Relaxed crystal structures

ScAlZrSe5 (P63mc), relaxed in r2SCAN+rVV10:
{"group": "P6_3mc", "cell": {"a": 3.737, "c": 31.829}, "sites": [["Sc", "2b", "1/3", "2/3", 0], ["Al", "2b", "1/3", "2/3", 0.3841], ["Zr", "2b", "1/3", "2/3", 0.6947], ["Se", "2a", 0, 0, 0.046], ["Se", "2a", 0, 0, 0.2448], ["Se", "2a", 0, 0, 0.4392], ["Se", "2b", "1/3", "2/3", 0.1448], ["Se", "2b", "1/3", "2/3", 0.8469]]}

ScAlZrSe5 (P-1), relaxed in r2SCAN+rVV10:
{"group": "P-1", "cell": {"a": 10.034, "b": 10.866, "c": 7.711, "alpha": 90.29, "beta": 100.98, "gamma": 105.59}, "sites": [["Zr", "2i", 0.3173, 0.7005, 0.4561], ["Sc", "2i", 0.3101, 0.7015, 0.952], ["Sc", "2i", 0.1037, 0.3931, 0.6464], ["Zr", "2i", 0.1059, 0.9099, 0.1599], ["Al", "2i", 0.2945, 0.0678, 0.7094], ["Al", "2i", 0.2963, 0.3324, 0.1863], ["Se", "2i", 0.0908, 0.1496, 0.1466], ["Se", "2i", 0.1082, 0.6606, 0.1583], ["Se", "2i", 0.3003, 0.4549, 0.937], ["Se", "2i", 0.3056, 0.9476, 0.9645], ["Se", "2i", 0.0914, 0.1461, 0.6402], ["Se", "2i", 0.1108, 0.6449, 0.6487], ["Se", "2i", 0.2994, 0.4512, 0.4481], ["Se", "2i", 0.3069, 0.949, 0.4519], ["Se", "2i", 0.4929, 0.241, 0.2456], ["Se", "2i", 0.4935, 0.2556, 0.75]]}

ScAlZrSe5 (C2/m), relaxed in r2SCAN+rVV10:
{"group": "C2/m", "cell": {"a": 33.523, "b": 3.819, "c": 6.371, "beta": 90.12}, "sites": [["Sc", "4i", 0.1021, 0, 0.0289], ["Zr", "4i", 0.7015, 0, 0.0181], ["Al", "4i", 0.5696, 0, 0.6003], ["Se", "4i", 0.0383, 0, 0.7548], ["Se", "4i", 0.6352, 0, 0.766], ["Se", "4i", 0.2321, 0, 0.7595], ["Se", "4i", 0.5646, 0, 0.2357], ["Se", "4i", 0.1694, 0, 0.256]]}

ScAlZrSe5 (Pnma), relaxed in r2SCAN+rVV10:
{"group": "Pnma", "cell": {"a": 17.688, "b": 3.823, "c": 12.612}, "sites": [["Sc", "4c", 0.151, 0.75, 0.3402], ["Zr", "4c", 0.0408, 0.25, 0.1212], ["Al", "4c", 0.232, 0.25, 0.5201], ["Se", "4c", 0.1548, 0.75, 0.5597], ["Se", "4c", 0.2581, 0.25, 0.3375], ["Se", "4c", 0.1532, 0.75, 0.1228], ["Se", "4c", 0.043, 0.25, 0.3256], ["Se", "4c", 0.9396, 0.75, 0.099]]}

ScAlSe3 (Cmc21), relaxed in r2SCAN+rVV10:
{"group": "Cmc2_1", "cell": {"a": 3.857, "b": 20.256, "c": 6.381}, "sites": [["Sc", "4a", 0, 0.1671, 0.03], ["Al", "4a", 0, 0.616, 0.6062], ["Se", "4a", 0, 0.0628, 0.7569], ["Se", "4a", 0, 0.6074, 0.2395], ["Se", "4a", 0, 0.7224, 0.7796]]}

ScAlZrSe5 (Pm), relaxed in r2SCAN+rVV10:
{"group": "Pm", "cell": {"a": 6.457, "b": 3.831, "c": 16.85, "beta": 97.5}, "sites": [["Sc", "1a", 0.0975, 0, 0.2025], ["Sc", "1b", 0.6663, 0.5, 0.4042], ["Al", "1b", 0.6487, 0.5, 0.1435], ["Al", "1a", 0.2573, 0, 0.4633], ["Zr", "1a", 0.6985, 0, 0.7993], ["Zr", "1b", 0.1986, 0.5, 0.802], ["Se", "1a", 0.7782, 0, 0.079], ["Se", "1b", 0.281, 0.5, 0.1287], ["Se", "1b", 0.8711, 0.5, 0.2711], ["Se", "1a", 0.3929, 0, 0.3357], ["Se", "1a", 0.8997, 0, 0.4783], ["Se", "1b", 0.4309, 0.5, 0.5276], ["Se", "1a", 0.3291, 0, 0.7073], ["Se", "1b", 0.8327, 0.5, 0.7059], ["Se", "1a", 0.0652, 0, 0.8956], ["Se", "1b", 0.5671, 0.5, 0.894]]}

ScAlZrSe5 (P3m1), relaxed in r2SCAN+rVV10:
{"group": "P3m1", "cell": {"a": 3.83, "c": 15.754}, "sites": [["Se", "1a", 0, 0, 0], ["Al", "1b", "1/3", "2/3", 0.0668], ["Se", "1b", "1/3", "2/3", 0.2132], ["Sc", "1a", 0, 0, 0.3187], ["Se", "1c", "2/3", "1/3", 0.4057], ["Se", "1b", "1/3", "2/3", 0.5994], ["Zr", "1a", 0, 0, 0.6965], ["Se", "1c", "2/3", "1/3", 0.7962]]}

ScAlZrSe5 (C2/m), relaxed in r2SCAN+rVV10:
{"group": "C2/m", "cell": {"a": 33.462, "b": 3.86, "c": 10.941, "beta": 145.24}, "sites": [["Zr", "4i", 0.0976, 0, -0.0148], ["Sc", "4i", 0.6964, 0, 0.0008], ["Al", "4i", 0.6008, 0, 0.3764], ["Se", "4i", 0.1052, 0, 0.262], ["Se", "4i", 0.693, 0, 0.2363], ["Se", "4i", 0.2978, 0, 0.2373], ["Se", "4i", 0.4978, 0, 0.7382], ["Se", "4i", 0.1012, 0, 0.7575]]}

ScAlZrSe5 (P-1), relaxed in r2SCAN+rVV10:
{"group": "P-1", "cell": {"a": 6.83, "b": 10.215, "c": 7.348, "alpha": 60.97, "beta": 88.05, "gamma": 109.15}, "sites": [["Sc", "2i", 0.1768, 0.3944, -0.0006], ["Zr", "2i", 0.6113, 0.207, -0.0128], ["Al", "2i", 0.6051, 0.8428, 0.3884], ["Se", "2i", 0.3053, 0.8966, 0.2667], ["Se", "2i", 0.4709, 0.3128, 0.2293], ["Se", "2i", 0.0766, 0.5033, 0.2415], ["Se", "2i", 0.8649, 0.1065, 0.2525], ["Se", "2i", 0.6659, 0.6964, 0.2419]]}

ScAlZrSe5 (P-1), relaxed in r2SCAN+rVV10:
{"group": "P-1", "cell": {"a": 6.739, "b": 10.204, "c": 7.4, "alpha": 60.65, "beta": 88.4, "gamma": 109.17}, "sites": [["Zr", "2i", 0.1639, 0.3843, 0.001], ["Sc", "2i", 0.5939, 0.1953, 0.0021], ["Al", "2i", 0.5981, 0.8377, 0.3878], ["Se", "2i", 0.3001, 0.891, 0.2633], ["Se", "2i", 0.4756, 0.3157, 0.2305], ["Se", "2i", 0.0806, 0.4999, 0.2402], ["Se", "2i", 0.8683, 0.1006, 0.2632], ["Se", "2i", 0.6723, 0.6924, 0.2453]]}

ScAlZrSe5 (Pm), relaxed in r2SCAN+rVV10:
{"group": "Pm", "cell": {"a": 6.456, "b": 3.829, "c": 81.951, "beta": 91.37}, "sites": [["Se", "1a", 0.76, 0, 0.0156], ["Se", "1b", 0.2485, 0.5, 0.0259], ["Al", "1b", 0.6123, 0.5, 0.0287], ["Sc", "1a", 0.0439, 0, 0.0409], ["Se", "1b", 0.7982, 0.5, 0.0548], ["Se", "1a", 0.302, 0, 0.0682], ["Sc", "1b", 0.5565, 0.5, 0.0819], ["Al", "1a", 0.1354, 0, 0.0944], ["Se", "1a", 0.7724, 0, 0.0966], ["Se", "1b", 0.2904, 0.5, 0.1076], ["Se", "1b", 0.7999, 0.5, 0.1386], ["Se", "1a", 0.2885, 0, 0.1498], ["Al", "1a", 0.6528, 0, 0.1519], ["Sc", "1b", 0.0808, 0.5, 0.1644], ["Se", "1a", 0.8347, 0, 0.1781], ["Se", "1b", 0.3388, 0.5, 0.1917], ["Sc", "1a", 0.5932, 0, 0.2054], ["Al", "1b", 0.1729, 0.5, 0.2179], ["Se", "1b", 0.8098, 0.5, 0.2199], ["Se", "1a", 0.328, 0, 0.2311], ["Se", "1a", 0.8375, 0, 0.2621], ["Se", "1b", 0.3261, 0.5, 0.2732], ["Al", "1b", 0.6904, 0.5, 0.2753], ["Sc", "1a", 0.1183, 0, 0.2878], ["Se", "1b", 0.8722, 0.5, 0.3015], ["Se", "1a", 0.3764, 0, 0.3151], ["Sc", "1b", 0.6308, 0.5, 0.3288], ["Al", "1a", 0.2105, 0, 0.3413], ["Se", "1a", 0.8474, 0, 0.3434], ["Se", "1b", 0.3656, 0.5, 0.3546], ["Se", "1b", 0.8751, 0.5, 0.3855], ["Se", "1a", 0.3637, 0, 0.3967], ["Al", "1a", 0.7281, 0, 0.3987], ["Sc", "1b", 0.156, 0.5, 0.4113], ["Se", "1a", 0.9099, 0, 0.425], ["Se", "1b", 0.414, 0.5, 0.4385], ["Sc", "1a", 0.6684, 0, 0.4522], ["Al", "1b", 0.2481, 0.5, 0.4648], ["Se", "1b", 0.885, 0.5, 0.4668], ["Se", "1a", 0.4032, 0, 0.478], ["Se", "1a", 0.9124, 0, 0.509], ["Se", "1b", 0.4011, 0.5, 0.52], ["Al", "1b", 0.7654, 0.5, 0.5222], ["Sc", "1a", 0.1941, 0, 0.5347], ["Se", "1b", 0.9479, 0.5, 0.5485], ["Se", "1a", 0.4522, 0, 0.5618], ["Sc", "1b", 0.7064, 0.5, 0.5757], ["Al", "1a", 0.2818, 0, 0.5879], ["Se", "1a", 0.9198, 0, 0.5908], ["Se", "1b", 0.4377, 0.5, 0.601], ["Se", "1a", 0.2857, 0, 0.6376], ["Se", "1b", 0.7892, 0.5, 0.6373], ["Zr", "1a", 0.6292, 0, 0.6565], ["Zr", "1b", 0.1289, 0.5, 0.6568], ["Se", "1a", 0.969, 0, 0.6759], ["Se", "1b", 0.4714, 0.5, 0.6758], ["Se", "1a", 0.3184, 0, 0.713], ["Se", "1b", 0.8182, 0.5, 0.713], ["Zr", "1a", 0.6597, 0, 0.7322], ["Zr", "1b", 0.1597, 0.5, 0.7322], ["Se", "1a", 0.0011, 0, 0.7514], ["Se", "1b", 0.501, 0.5, 0.7514], ["Se", "1a", 0.3492, 0, 0.7886], ["Se", "1b", 0.8492, 0.5, 0.7886], ["Zr", "1a", 0.6906, 0, 0.8078], ["Zr", "1b", 0.1906, 0.5, 0.8078], ["Se", "1a", 0.0319, 0, 0.827], ["Se", "1b", 0.5319, 0.5, 0.827], ["Se", "1a", 0.38, 0, 0.8641], ["Se", "1b", 0.88, 0.5, 0.8641], ["Zr", "1a", 0.7214, 0, 0.8833], ["Zr", "1b", 0.2214, 0.5, 0.8833], ["Se", "1a", 0.0627, 0, 0.9025], ["Se", "1b", 0.5627, 0.5, 0.9025], ["Se", "1a", 0.4106, 0, 0.9397], ["Se", "1b", 0.9109, 0.5, 0.9397], ["Zr", "1a", 0.7522, 0, 0.9588], ["Zr", "1b", 0.2518, 0.5, 0.9589], ["Se", "1a", 0.0937, 0, 0.9781], ["Se", "1b", 0.5933, 0.5, 0.978]]}

ScAlZrSe5 (C2/m), relaxed in r2SCAN+rVV10:
{"group": "C2/m", "cell": {"a": 32.071, "b": 3.837, "c": 6.835, "beta": 101.98}, "sites": [["Sc", "4i", 0.8922, 0, 0.8823], ["Zr", "4i", 0.2989, 0, 0.966], ["Al", "4i", 0.4753, 0, 0.7839], ["Se", "4i", 0.9464, 0, 0.5987], ["Se", "4i", 0.4487, 0, 0.0941], ["Se", "4i", 0.3476, 0, 0.6864], ["Se", "4i", 0.849, 0, 0.1687], ["Se", "4i", 0.7492, 0, 0.7568]]}

ScAlZrSe5 (Pnma), relaxed in r2SCAN+rVV10:
{"group": "Pnma", "cell": {"a": 18.067, "b": 3.818, "c": 12.207}, "sites": [["Zr", "4c", 0.1433, 0.75, 0.3521], ["Sc", "4c", 0.0394, 0.25, 0.1108], ["Al", "4c", 0.2336, 0.25, 0.541], ["Se", "4c", 0.1563, 0.75, 0.5799], ["Se", "4c", 0.2529, 0.25, 0.3495], ["Se", "4c", 0.1507, 0.75, 0.1322], ["Se", "4c", 0.0426, 0.25, 0.3431], ["Se", "4c", 0.9416, 0.75, 0.1044]]}

ScAlZrSe5 (Pmn21), relaxed in r2SCAN+rVV10:
{"group": "Pmn2_1", "cell": {"a": 3.822, "b": 17.867, "c": 12.4}, "sites": [["Sc", "2a", 0, 0.1007, 0.845], ["Zr", "2a", 0, 0.7919, 0.1195], ["Al", "2a", 0, 0.9816, 0.5258], ["Se", "2a", 0, 0.0942, 0.0685], ["Se", "2a", 0, 0.0053, 0.3402], ["Se", "2a", 0, 0.0976, 0.6248], ["Se", "2a", 0, 0.7926, 0.3295], ["Se", "2a", 0, 0.3102, 0.6025], ["Zr", "2a", 0, 0.6063, 0.6528], ["Sc", "2a", 0, 0.2889, 0.3884], ["Al", "2a", 0, 0.4831, 0.9651], ["Se", "2a", 0, 0.5954, 0.4287], ["Se", "2a", 0, 0.5049, 0.1536], ["Se", "2a", 0, 0.5982, 0.8699], ["Se", "2a", 0, 0.2922, 0.1627], ["Se", "2a", 0, 0.8088, 0.8998]]}

ScAlZrSe5 (P21/m), relaxed in r2SCAN+rVV10:
{"group": "P2_1/m", "cell": {"a": 6.784, "b": 11.491, "c": 15.915, "beta": 98.01}, "sites": [["Sc", "2e", 0.1059, 0.25, 0.0987], ["Sc", "4f", 0.233, 0.5824, 0.5012], ["Al", "2e", 0.6617, 0.25, 0.7436], ["Al", "4f", 0.3353, 0.0844, 0.2561], ["Zr", "2e", 0.2184, 0.25, 0.5041], ["Zr", "4f", 0.1024, 0.5837, 0.0944], ["Se", "2e", 0.0081, 0.25, 0.7983], ["Se", "2e", 0.4815, 0.25, 0.1975], ["Se", "2e", 0.6086, 0.25, 0.5918], ["Se", "2e", 0.7542, 0.25, 0.9969], ["Se", "2e", 0.8869, 0.25, 0.4019], ["Se", "4f", 0.0076, 0.582, 0.7986], ["Se", "4f", 0.1151, 0.0832, 0.5992], ["Se", "4f", 0.2432, 0.0821, 0.0005], ["Se", "4f", 0.3902, 0.0848, 0.4085], ["Se", "4f", 0.4822, 0.5827, 0.1985]]}
